Relaxed point defects in CsYSe2 (R-3m)

Each is one defect in a periodic cell, named by the atoms that it adds and removes. Nearby atoms may have rearranged, and its site needn't be the most stable one. Unless it was free, the lattice is the bulk crystal's, which may come from another functional.

Cs in place of one Y atom (Cs13Se24Y11, charge -2), loosely relaxed in r2SCAN+rVV10:
48
Lattice="-8.4289 2.4332 -8.3132 -2.1072 -8.5162 -8.3132 -10.5361 1.2166 8.3132" pbc="T T T"
Y -10.533 -3.666 -12.472
Se -10.532 -6.086 -10.881
Se -6.384 -6.063 -10.935
Se -8.442 -2.499 -10.936
Se -12.565 -2.423 -10.893
Cs -16.886 -4.877 -8.379
Cs -10.471 -1.048 -8.378
Cs -12.616 -4.863 -8.26
Cs -4.39 -4.84 -8.256
Cs -6.38 -1.384 -8.257
Cs -8.473 -4.895 -8.248
Cs -14.558 -1.106 -8.244
Se -8.073 -7.474 -5.843
Se -14.767 -3.646 -5.773
Se -10.508 -3.261 -5.841
Se -4.157 -7.319 -5.705
Se -6.329 -3.659 -5.665
Se -18.957 -3.649 -5.74
Se -12.596 0.028 -5.664
Se -8.414 0.056 -5.702
Y -14.775 -6.073 -4.201
Cs -10.535 -6.088 -4.159
Y -16.858 -2.436 -4.188
Y -12.656 -2.424 -4.159
Y -4.219 -2.435 -4.16
Y -14.751 1.199 -4.161
Y -6.328 1.223 -4.16
Y -6.291 -6.087 -4.119
Y -8.413 -2.41 -4.12
Y -10.518 1.226 -4.132
Se -2.095 -1.214 -2.67
Se -14.791 -1.241 -2.64
Se -10.531 -1.199 -2.561
Se -6.277 -1.154 -2.579
Se -12.628 2.422 -2.562
Se -12.988 -4.698 -2.47
Se -16.876 2.053 -2.46
Se -8.095 -4.677 -2.424
Cs -12.594 -7.275 -0.068
Cs -10.55 -3.672 -0.062
Cs -12.835 -0.114 -0.075
Cs -4.036 -0.03 -0.068
Cs -8.41 0.017 0.057
Se -10.872 1.022 2.419
Se -8.431 -2.459 2.537
Se -12.683 -2.495 2.584
Se -14.822 1.208 2.578
Y -10.528 -1.243 4.115

Cs in place of one Y atom (Cs13Se24Y11, charge -1, atomic moments summing to 0.6 μB), relaxed in r2SCAN+rVV10:
48
Lattice="-8.4289 2.4332 -8.3132 -2.1072 -8.5162 -8.3132 -10.5361 1.2166 8.3132" pbc="T T T"
Y -10.52 -3.669 -12.472
Se -10.531 -6.083 -10.882
Se -6.367 -6.065 -10.925
Se -8.434 -2.486 -10.926
Se -12.563 -2.423 -10.898
Cs -16.872 -4.871 -8.36
Cs -10.469 -1.072 -8.392
Cs -12.624 -4.864 -8.272
Cs -8.467 -4.893 -8.27
Cs -14.58 -1.121 -8.25
Cs -4.365 -4.852 -8.239
Cs -6.384 -1.364 -8.241
Se -8.094 -7.474 -5.822
Se -18.967 -3.653 -5.754
Se -14.761 -3.636 -5.757
Se -10.518 -3.277 -5.826
Se -4.163 -7.319 -5.702
Se -6.335 -3.663 -5.656
Se -12.592 0.03 -5.682
Se -8.417 0.051 -5.703
Y -14.808 -6.082 -4.216
Cs -10.531 -6.083 -4.161
Y -16.882 -2.451 -4.198
Y -12.656 -2.404 -4.162
Y -4.209 -2.433 -4.16
Y -14.732 1.186 -4.158
Y -6.329 1.237 -4.16
Y -6.266 -6.09 -4.103
Y -8.406 -2.386 -4.107
Y -10.51 1.229 -4.122
Se -2.086 -1.205 -2.659
Se -14.8 -1.249 -2.641
Se -10.541 -1.198 -2.56
Se -6.273 -1.155 -2.587
Se -12.627 2.415 -2.559
Se -12.976 -4.697 -2.502
Se -16.874 2.056 -2.497
Se -8.108 -4.684 -2.449
Cs -12.811 -0.099 -0.07
Cs -4.059 -0.016 -0.08
Cs -12.601 -7.275 -0.049
Cs -10.544 -3.663 -0.047
Cs -8.416 0.011 0.041
Se -10.852 1.032 2.444
Se -12.689 -2.498 2.576
Se -8.419 -2.455 2.557
Se -14.829 1.202 2.574
Y -10.559 -1.269 4.1

Y in place of one Se atom (Cs12Se23Y13, charge +1, atomic moments summing to 1.1 μB), relaxed in r2SCAN+rVV10:
48
Lattice="-8.4289 2.4332 -8.3132 -2.1072 -8.5162 -8.3132 -10.5361 1.2166 8.3132" pbc="T T T"
Y -10.545 -3.546 -13.133
Se -12.475 -2.604 -11
Se -8.598 -2.605 -10.985
Se -6.41 -6.08 -10.882
Y -10.563 -4.653 -10.358
Cs -16.832 -4.925 -8.351
Cs -14.714 -1.253 -8.306
Cs -6.347 -1.265 -8.297
Cs -10.526 -1.173 -8.228
Cs -12.907 -4.897 -7.988
Cs -8.176 -4.915 -8.029
Se -4.31 -7.352 -5.904
Se -18.875 -3.707 -5.841
Se -8.442 -7.348 -5.664
Se -10.531 -3.685 -5.699
Se -12.641 -0.02 -5.692
Se -8.413 -0.009 -5.688
Se -14.784 -3.652 -5.618
Se -6.26 -3.661 -5.637
Y -6.306 -6.143 -4.174
Y -10.518 1.223 -4.214
Y -6.323 1.191 -4.176
Y -14.783 -6.099 -4.091
Y -10.533 -6.108 -4.116
Y -16.879 -2.458 -4.146
Y -8.423 -2.452 -4.129
Y -12.626 -2.434 -4.116
Y -4.207 -2.39 -4.149
Y -14.739 1.183 -4.138
Se -12.647 -4.878 -2.576
Se -8.381 -4.903 -2.6
Se -2.11 -1.265 -2.578
Se -14.765 -1.225 -2.586
Se -10.515 -1.186 -2.617
Se -6.33 -1.239 -2.596
Se -16.852 2.375 -2.584
Se -12.542 2.447 -2.605
Cs -14.762 -3.623 -0.068
Cs -10.465 -3.607 -0.076
Cs -12.635 0.097 -0.069
Cs -4.314 -0.067 -0.028
Cs -8.454 -0.05 0.036
Cs -18.95 3.587 -0.049
Se -12.647 -2.213 2.447
Se -8.429 -2.463 2.641
Se -14.747 1.226 2.609
Se -10.553 1.197 2.677
Y -10.533 -1.226 4.161

Y in place of one Se atom (Cs12Se23Y13, charge +3, atomic moments summing to 1.2 μB), loosely relaxed in r2SCAN+rVV10:
48
Lattice="-8.4289 2.4332 -8.3132 -2.1072 -8.5162 -8.3132 -10.5361 1.2166 8.3132" pbc="T T T"
Y -10.16 -2.879 -12.647
Y -11.427 -5.601 -12.028
Se -12.429 -2.66 -11.044
Se -6.256 -6.073 -10.799
Se -8.275 -2.234 -10.823
Cs -14.826 -1.386 -8.409
Cs -16.841 -4.893 -8.298
Cs -8.446 -4.858 -8.313
Cs -10.481 -1.198 -8.287
Cs -8.382 2.335 -8.287
Cs -6.305 -1.122 -8.212
Cs -12.639 -4.776 -8.142
Se -4.169 -7.156 -5.936
Se -12.949 -0.3 -5.883
Se -8.403 -7.334 -5.75
Se -14.867 -3.739 -5.671
Se -10.507 -3.595 -5.672
Se -6.308 -3.588 -5.701
Se -19.193 -3.753 -5.349
Se -8.5 0.242 -5.332
Y -6.295 -6.076 -4.319
Y -10.475 -6.067 -4.177
Y -4.2 -2.381 -4.155
Y -11.022 0.424 -4.241
Y -14.82 1.181 -4.244
Y -14.725 -6.133 -4.082
Y -12.774 -2.696 -4.11
Y -8.399 -2.511 -4.067
Y -16.822 -2.429 -4.052
Y -6.088 1.081 -3.97
Se -12.274 2.423 -2.764
Se -8.343 -4.955 -2.642
Se -2.076 -1.271 -2.586
Se -14.717 -1.164 -2.608
Se -16.723 2.481 -2.586
Se -12.625 -4.995 -2.544
Se -6.282 -1.322 -2.52
Se -10.628 -1.534 -2.447
Cs -12.642 0.236 -0.081
Cs -14.672 -3.479 -0.03
Cs -4.188 -0.08 0.022
Cs -8.46 -0.036 -0.009
Cs -10.516 -3.902 0.073
Se -12.56 -1.99 2.42
Se -8.469 -2.483 2.597
Se -14.733 1.231 2.639
Se -10.493 1.312 2.591
Y -10.388 -0.994 4.165

Y in place of one Se atom (Cs12Se23Y13, charge +5), loosely relaxed in r2SCAN+rVV10:
48
Lattice="-8.4289 2.4332 -8.3132 -2.1072 -8.5162 -8.3132 -10.5361 1.2166 8.3132" pbc="T T T"
Se -12.336 -5.012 -13.697
Y -10.183 -3.176 -12.92
Y -12.145 -5.112 -11.041
Se -6.385 -6.127 -10.861
Se -12.501 -2.526 -10.94
Se -8.504 -2.501 -10.897
Cs -16.8 -4.852 -8.319
Cs -4.19 -4.906 -8.311
Cs -10.462 -1.235 -8.298
Cs -8.37 -4.837 -8.194
Cs -12.738 -4.74 -7.806
Se -12.882 -0.215 -5.865
Se -8.388 -7.36 -5.702
Se -18.916 -3.703 -5.69
Se -6.228 -3.633 -5.687
Se -8.347 0.035 -5.652
Se -14.794 -3.679 -5.595
Se -10.49 -3.611 -5.627
Y -10.789 0.716 -4.59
Y -6.499 -5.975 -4.26
Y -6.052 1.109 -4.304
Y -4.156 -2.323 -4.161
Y -14.874 1.117 -4.19
Y -10.512 -6.078 -4.112
Y -16.834 -2.468 -4.063
Y -12.692 -2.545 -4.053
Y -8.362 -2.416 -4.123
Y -14.694 -6.098 -4.041
Se -12.452 2.411 -2.655
Se -8.381 -4.869 -2.607
Se -14.737 -1.21 -2.553
Se -6.262 -1.156 -2.597
Se -10.491 -1.13 -2.612
Se -16.776 2.429 -2.568
Se -12.599 -4.906 -2.522
Se -2.089 -1.252 -2.546
Cs -6.418 -3.715 -0.058
Cs -10.472 -3.634 -0.057
Cs -12.592 0.106 -0.079
Cs -16.844 -0.012 0.004
Cs -4.139 -0.01 0.016
Cs -18.902 3.611 -0.008
Cs -8.4 -0.091 0.106
Se -12.587 -2.123 2.436
Se -8.485 -2.488 2.649
Se -14.612 1.203 2.551
Se -10.49 1.239 2.659
Y -10.466 -1.106 4.227

Y in place of one Se atom (Cs12Se23Y13, charge -1, atomic moments summing to 1.2 μB), loosely relaxed in r2SCAN+rVV10:
48
Lattice="-8.4289 2.4332 -8.3132 -2.1072 -8.5162 -8.3132 -10.5361 1.2166 8.3132" pbc="T T T"
Se -12.468 -4.975 -13.852
Y -10.291 -3.383 -12.722
Se -12.523 -2.501 -10.969
Se -6.362 -6.097 -10.888
Se -8.37 -2.349 -10.928
Y -11.854 -5.353 -10.844
Cs -10.497 -1.318 -8.353
Cs -16.8 -4.914 -8.337
Cs -4.199 -4.938 -8.299
Cs -8.391 -4.824 -8.318
Cs -8.387 2.377 -8.3
Cs -12.856 -4.662 -7.929
Se -12.77 -0.179 -5.862
Se -8.406 -7.32 -5.752
Se -18.852 -3.642 -5.79
Se -8.343 -0.129 -5.805
Se -10.512 -3.683 -5.689
Se -6.271 -3.68 -5.718
Se -14.813 -3.659 -5.599
Y -10.619 0.859 -4.448
Y -10.497 -6.111 -4.154
Y -6.306 -6.11 -4.194
Y -8.371 -2.481 -4.173
Y -4.189 -2.429 -4.165
Y -14.717 1.195 -4.188
Y -14.784 -6.117 -4.093
Y -12.653 -2.515 -4.104
Y -16.841 -2.407 -4.119
Y -6.383 1.257 -4.147
Se -12.536 2.365 -2.696
Se -12.615 -4.92 -2.553
Se -8.371 -4.923 -2.617
Se -10.507 -1.291 -2.622
Se -14.705 -1.22 -2.562
Se -6.292 -1.205 -2.592
Se -2.079 -1.238 -2.572
Se -16.796 2.419 -2.576
Cs -6.393 -3.701 -0.06
Cs -12.539 0.112 -0.067
Cs -10.471 -3.64 -0.04
Cs -16.764 -0.045 -0.007
Cs -8.435 0.01 -0.029
Cs -4.165 -0.007 0.014
Se -12.595 -2.255 2.446
Se -8.408 -2.433 2.59
Se -14.779 1.249 2.619
Se -10.528 1.261 2.62
Y -10.469 -1.145 4.142

Y in place of one Se atom (Cs12Se23Y13, charge -3), loosely relaxed in r2SCAN+rVV10:
48
Lattice="-8.4289 2.4332 -8.3132 -2.1072 -8.5162 -8.3132 -10.5361 1.2166 8.3132" pbc="T T T"
Y -10.484 -3.761 -12.54
Se -12.601 -2.458 -10.959
Se -6.316 -6.075 -10.899
Se -8.423 -2.426 -10.903
Y -10.649 -6.089 -10.359
Cs -16.834 -4.89 -8.351
Cs -10.547 -1.279 -8.364
Cs -12.821 -4.774 -8.167
Cs -8.243 -4.763 -8.224
Se -18.891 -3.619 -5.86
Se -4.26 -7.279 -5.849
Se -8.43 -0.052 -5.841
Se -12.681 -0.024 -5.808
Se -8.432 -7.301 -5.73
Se -10.535 -3.656 -5.735
Se -14.78 -3.634 -5.694
Se -6.29 -3.633 -5.714
Y -10.524 1.211 -4.315
Y -14.791 -6.079 -4.16
Y -10.541 -6.083 -4.168
Y -6.266 -6.099 -4.184
Y -12.623 -2.41 -4.167
Y -8.413 -2.39 -4.179
Y -4.213 -2.422 -4.165
Y -14.72 1.22 -4.166
Y -16.903 -2.458 -4.144
Y -6.447 1.313 -4.145
Se -12.638 -4.857 -2.607
Se -8.415 -4.867 -2.629
Se -14.728 -1.207 -2.602
Se -10.525 -1.188 -2.62
Se -6.316 -1.232 -2.634
Se -2.112 -1.221 -2.596
Se -16.845 2.437 -2.61
Se -12.598 2.424 -2.62
Cs -6.347 -3.678 -0.052
Cs -4.281 0.013 -0.054
Cs -14.722 -3.614 -0.021
Cs -10.537 -3.617 -0.043
Cs -16.811 0.01 -0.017
Cs -12.587 0.034 -0.031
Cs -8.411 -0.187 0.094
Se -8.427 -2.459 2.611
Se -12.629 -2.437 2.557
Se -10.537 1.211 2.597
Se -14.773 1.25 2.578
Y -10.549 -1.249 4.151
Cs -10.541 1.212 8.29

Y in place of one Se atom (Cs12Se23Y13, charge +2, atomic moments summing to 0.6 μB), loosely relaxed in r2SCAN+rVV10:
48
Lattice="-8.4289 2.4332 -8.3132 -2.1072 -8.5162 -8.3132 -10.5361 1.2166 8.3132" pbc="T T T"
Y -10.551 -3.459 -13.198
Se -12.454 -2.623 -10.985
Se -8.615 -2.61 -10.966
Se -6.459 -6.095 -10.887
Y -10.528 -4.622 -10.435
Cs -16.84 -4.91 -8.35
Cs -14.729 -1.258 -8.307
Cs -6.363 -1.283 -8.306
Cs -10.533 -1.196 -8.241
Cs -12.932 -4.876 -8.004
Cs -8.145 -4.897 -7.981
Se -4.27 -7.369 -5.847
Se -18.917 -3.711 -5.815
Se -8.432 -7.35 -5.654
Se -10.532 -3.685 -5.695
Se -12.668 -0.052 -5.699
Se -8.417 -0.027 -5.696
Se -14.804 -3.658 -5.615
Se -6.233 -3.657 -5.615
Y -10.575 1.141 -4.265
Y -6.308 -6.144 -4.157
Y -6.302 1.151 -4.226
Y -14.76 -6.089 -4.073
Y -10.53 -6.099 -4.104
Y -16.887 -2.463 -4.144
Y -12.643 -2.468 -4.104
Y -8.417 -2.462 -4.122
Y -4.181 -2.398 -4.133
Y -14.764 1.174 -4.129
Se -8.373 -4.906 -2.593
Se -2.108 -1.255 -2.566
Se -14.783 -1.237 -2.583
Se -10.516 -1.189 -2.618
Se -6.311 -1.221 -2.604
Se -16.854 2.376 -2.579
Se -12.513 2.43 -2.619
Se -12.641 -4.881 -2.548
Cs -14.778 -3.636 -0.075
Cs -10.456 -3.614 -0.076
Cs -12.635 0.104 -0.089
Cs -18.947 3.57 -0.051
Cs -4.273 -0.056 -0.017
Cs -8.443 0.014 0.041
Se -12.63 -2.158 2.423
Se -8.453 -2.458 2.642
Se -14.738 1.223 2.622
Se -10.545 1.219 2.67
Y -10.533 -1.183 4.159

Y in place of one Se atom (Cs12Se23Y13, charge +4, atomic moments summing to 0.4 μB), loosely relaxed in r2SCAN+rVV10:
48
Lattice="-8.4289 2.4332 -8.3132 -2.1072 -8.5162 -8.3132 -10.5361 1.2166 8.3132" pbc="T T T"
Se -12.371 -5.006 -13.707
Y -10.173 -3.235 -12.825
Y -12.226 -5.085 -11.016
Se -6.358 -6.099 -10.865
Se -12.515 -2.465 -10.927
Se -8.419 -2.416 -10.907
Cs -16.798 -4.865 -8.311
Cs -8.436 -4.857 -8.289
Cs -4.186 -4.91 -8.304
Cs -10.446 -1.246 -8.315
Cs -12.712 -4.762 -7.812
Se -12.811 -0.186 -5.843
Se -8.404 -7.348 -5.723
Se -18.889 -3.678 -5.708
Se -6.246 -3.639 -5.708
Se -8.342 -0.017 -5.685
Se -14.78 -3.673 -5.602
Se -10.486 -3.642 -5.633
Y -10.715 0.718 -4.514
Y -6.497 -5.986 -4.282
Y -4.168 -2.321 -4.164
Y -14.839 1.134 -4.196
Y -6.155 1.164 -4.217
Y -14.721 -6.1 -4.051
Y -10.519 -6.091 -4.114
Y -12.671 -2.542 -4.062
Y -16.812 -2.439 -4.083
Y -8.365 -2.441 -4.129
Se -8.379 -4.887 -2.608
Se -14.715 -1.209 -2.564
Se -10.508 -1.218 -2.603
Se -6.268 -1.181 -2.595
Se -2.085 -1.247 -2.559
Se -16.772 2.428 -2.576
Se -12.531 2.372 -2.644
Se -12.607 -4.912 -2.532
Cs -6.395 -3.699 -0.042
Cs -10.467 -3.648 -0.04
Cs -16.805 -0.01 -0.003
Cs -8.414 -0.01 0.025
Cs -4.135 -0.008 0.015
Cs -12.597 0.079 -0.037
Cs -18.9 3.605 0
Se -12.585 -2.191 2.47
Se -8.451 -2.455 2.62
Se -14.682 1.241 2.594
Se -10.504 1.241 2.653
Y -10.457 -1.111 4.206

Y in place of one Cs atom (Cs11Se24Y13, charge +2), loosely relaxed in r2SCAN+rVV10:
48
Lattice="-8.4289 2.4332 -8.3132 -2.1072 -8.5162 -8.3132 -10.5361 1.2166 8.3132" pbc="T T T"
Y -10.543 -3.679 -12.542
Se -10.53 -6.082 -10.967
Se -6.355 -6.078 -10.945
Se -12.64 -2.461 -10.939
Se -8.442 -2.463 -10.946
Cs -16.702 -4.865 -8.263
Cs -12.626 -4.901 -8.315
Cs -8.461 -4.885 -8.316
Cs -4.276 -4.78 -8.264
Cs -10.593 -1.345 -8.278
Cs -6.275 -1.313 -8.265
Se -4.162 -7.333 -5.877
Se -19.02 -3.68 -5.889
Se -8.429 0.066 -5.883
Se -6.345 -3.665 -5.686
Se -12.662 -0.014 -5.703
Se -8.478 -7.329 -5.643
Se -14.69 -3.663 -5.631
Se -10.586 -3.68 -5.641
Y -14.794 -6.065 -4.15
Y -6.308 -6.115 -4.168
Y -16.882 -2.448 -4.174
Y -8.449 -2.401 -4.171
Y -10.49 1.243 -4.236
Y -6.346 1.226 -4.231
Y -10.489 -6.057 -4.141
Y -4.314 -2.49 -4.148
Y -12.635 -2.356 -4.127
Y -14.677 1.184 -4.131
Se -8.419 -4.856 -2.609
Se -14.755 -1.218 -2.595
Se -10.525 -1.177 -2.626
Se -6.346 -1.197 -2.626
Se -12.604 2.422 -2.627
Se -12.637 -5.014 -2.339
Se -1.961 -1.134 -2.323
Se -16.976 2.509 -2.339
Cs -6.337 -3.658 -0.002
Cs -10.458 -3.513 0.048
Cs -12.615 0.016 0.015
Cs -8.447 0.031 -0.001
Cs -4.353 0.017 0.036
Se -12.654 -2.368 2.666
Se -8.409 -2.378 2.681
Se -14.698 1.174 2.665
Se -10.533 1.219 2.7
Y -10.541 -1.263 4.162
Y -10.526 1.227 7.475

Y in place of one Cs atom (Cs11Se24Y13, charge +1, atomic moments summing to 0.6 μB), loosely relaxed in r2SCAN+rVV10:
48
Lattice="-8.4289 2.4332 -8.3132 -2.1072 -8.5162 -8.3132 -10.5361 1.2166 8.3132" pbc="T T T"
Y -10.529 -3.656 -12.532
Se -10.537 -6.083 -10.966
Se -6.352 -6.07 -10.921
Se -12.637 -2.463 -10.929
Se -8.434 -2.463 -10.914
Cs -16.764 -4.863 -8.278
Cs -12.641 -4.894 -8.309
Cs -8.441 -4.874 -8.312
Cs -4.249 -4.812 -8.274
Cs -10.585 -1.318 -8.287
Cs -6.286 -1.28 -8.277
Se -8.431 0.067 -5.853
Se -4.16 -7.335 -5.844
Se -19.015 -3.679 -5.847
Se -8.464 -7.33 -5.656
Se -10.581 -3.669 -5.654
Se -6.313 -3.647 -5.691
Se -12.678 -0.018 -5.706
Se -14.71 -3.666 -5.637
Y -6.303 -6.093 -4.174
Y -16.888 -2.447 -4.176
Y -8.427 -2.411 -4.178
Y -10.519 1.229 -4.224
Y -6.328 1.228 -4.219
Y -14.788 -6.074 -4.114
Y -10.496 -6.064 -4.145
Y -4.241 -2.454 -4.121
Y -12.644 -2.378 -4.119
Y -14.718 1.193 -4.113
Se -8.41 -4.852 -2.609
Se -14.759 -1.223 -2.582
Se -10.518 -1.192 -2.625
Se -6.347 -1.196 -2.621
Se -12.613 2.437 -2.625
Se -12.62 -4.991 -2.396
Se -2.032 -1.17 -2.397
Se -16.937 2.508 -2.409
Cs -6.338 -3.657 -0.002
Cs -10.486 -3.563 0.042
Cs -12.612 0.018 0.014
Cs -8.45 0.012 0.007
Cs -4.319 0.012 0.022
Se -12.643 -2.378 2.632
Se -14.702 1.185 2.637
Se -8.425 -2.398 2.673
Se -10.545 1.21 2.699
Y -10.545 -1.244 4.215
Y -10.531 1.212 7.485
